Relaxed surfaces of ScOCl (R-3m)

Miller indices refer to the conventional cell with roughly a = 3.5 Å, c = 27.8 Å. A slab's termination, or an adsorbate's site, needn't be the most stable one. Unless it was free, the lattice is the bulk crystal's, which may come from another functional.

A (0001) slab (4 Cl, 4 O and 4 Sc atoms), relaxed in r2SCAN:
12
Lattice="3.5288 0 0 -1.7644 3.0561 0 0 0 30.3084" pbc="T T F"
Cl 0 0 7.452
Sc 0 2.037 9.136
O 1.764 1.019 9.666
O 0 2.037 11.27
Sc 1.764 1.019 11.8
Cl 0 0 13.485
Cl 0 2.037 16.823
Sc 1.764 1.019 18.508
O 0 0 19.038
O 1.764 1.019 20.642
Sc 0 0 21.172
Cl 0 2.037 22.857

A (0001) slab (6 Cl, 6 O and 6 Sc atoms), relaxed in r2SCAN with the first 6 atoms held:
18
Lattice="3.5288 0 0 -1.7644 3.0561 0 0 0 39.6823" pbc="T T F"
Cl 0 2.037 16.824
Sc 1.764 1.019 18.509
O 0 0 19.039
O 1.764 1.019 20.643
Sc 0 0 21.173
Cl 0 2.037 22.858
Cl 0 0 7.452
Sc 0 2.037 9.136
O 1.764 1.019 9.666
O 0 2.037 11.27
Sc 1.764 1.019 11.8
Cl 0 0 13.485
Cl 1.764 1.019 26.197
Sc 0 0 27.882
O 0 2.037 28.412
O 0 0 30.016
Sc 0 2.037 30.546
Cl 1.764 1.019 32.231
